Relaxed crystal structures

Ni14Pd2Si16C (P1), no spin, relaxed in r2SCAN:
{"group": "P1", "cell": {"a": 7.675, "b": 7.711, "c": 8.578, "alpha": 115.33, "beta": 112.4, "gamma": 95.92}, "sites": [["Ni", "1a", 0.029, 0.3393, 0.3773], ["Ni", "1a", 0.9654, 0.6611, 0.6197], ["Ni", "1a", 0.1599, 0.9686, 0.6221], ["Ni", "1a", 0.8283, 0.0386, 0.3716], ["Ni", "1a", 0.1744, 0.9148, 0.0767], ["Ni", "1a", 0.7584, 0.0866, 0.86], ["Ni", "1a", 0.2739, 0.5987, 0.8746], ["Ni", "1a", 0.7138, 0.4166, 0.1293], ["Ni", "1a", 0.3256, 0.5247, 0.3646], ["Ni", "1a", 0.6532, 0.474, 0.6233], ["Ni", "1a", 0.4076, 0.2283, 0.1198], ["Ni", "1a", 0.5763, 0.783, 0.8757], ["Ni", "1a", 0.4569, 0.1628, 0.6227], ["Ni", "1a", 0.5552, 0.8477, 0.4145], ["Pd", "1a", 0.0906, 0.2976, 0.8861], ["Pd", "1a", 0.8964, 0.7207, 0.121], ["Si", "1a", 0.0535, 0.635, 0.3731], ["Si", "1a", 0.9372, 0.3701, 0.6253], ["Si", "1a", 0.0902, 0.1958, 0.1159], ["Si", "1a", 0.8626, 0.8118, 0.854], ["Si", "1a", 0.1359, 0.0616, 0.3753], ["Si", "1a", 0.87, 0.9442, 0.628], ["Si", "1a", 0.2343, 0.6702, 0.1556], ["Si", "1a", 0.7738, 0.3797, 0.8588], ["Si", "1a", 0.2991, 0.8938, 0.8692], ["Si", "1a", 0.6885, 0.1174, 0.1218], ["Si", "1a", 0.3547, 0.451, 0.6234], ["Si", "1a", 0.6361, 0.5576, 0.3812], ["Si", "1a", 0.3967, 0.3156, 0.8769], ["Si", "1a", 0.5894, 0.6999, 0.1304], ["Si", "1a", 0.4328, 0.8549, 0.6294], ["Si", "1a", 0.5629, 0.1564, 0.3661], ["C", "1a", 0.3604, 0.9774, 0.3374]]}

Ni14Pd2Si16B (P1), no spin, relaxed in r2SCAN:
{"group": "P1", "cell": {"a": 7.711, "b": 7.739, "c": 8.555, "alpha": 115.15, "beta": 112.63, "gamma": 96.06}, "sites": [["Ni", "1a", 0.029, 0.3393, 0.3773], ["Ni", "1a", 0.9714, 0.6598, 0.6236], ["Ni", "1a", 0.1644, 0.9684, 0.6243], ["Ni", "1a", 0.8297, 0.0338, 0.3702], ["Ni", "1a", 0.1819, 0.9106, 0.0793], ["Ni", "1a", 0.7629, 0.0847, 0.8616], ["Ni", "1a", 0.2766, 0.5919, 0.8675], ["Ni", "1a", 0.7195, 0.4133, 0.1302], ["Ni", "1a", 0.3314, 0.5206, 0.3638], ["Ni", "1a", 0.6577, 0.4725, 0.6248], ["Ni", "1a", 0.4118, 0.223, 0.1227], ["Ni", "1a", 0.5795, 0.7808, 0.8729], ["Ni", "1a", 0.4607, 0.1607, 0.62], ["Ni", "1a", 0.5578, 0.842, 0.4073], ["Pd", "1a", 0.0943, 0.2912, 0.8838], ["Pd", "1a", 0.9037, 0.7198, 0.1241], ["Si", "1a", 0.0593, 0.6334, 0.3771], ["Si", "1a", 0.9377, 0.3669, 0.6242], ["Si", "1a", 0.0947, 0.1908, 0.1173], ["Si", "1a", 0.8666, 0.8104, 0.8554], ["Si", "1a", 0.1307, 0.0717, 0.3803], ["Si", "1a", 0.8724, 0.9377, 0.626], ["Si", "1a", 0.2364, 0.6484, 0.143], ["Si", "1a", 0.7803, 0.3782, 0.8617], ["Si", "1a", 0.3047, 0.8905, 0.869], ["Si", "1a", 0.6904, 0.1138, 0.1207], ["Si", "1a", 0.3597, 0.4483, 0.6205], ["Si", "1a", 0.6417, 0.5542, 0.3817], ["Si", "1a", 0.4015, 0.311, 0.8781], ["Si", "1a", 0.5946, 0.6952, 0.1259], ["Si", "1a", 0.4352, 0.8537, 0.6223], ["Si", "1a", 0.5698, 0.1526, 0.3711], ["B", "1a", 0.3489, 0.9587, 0.3376]]}
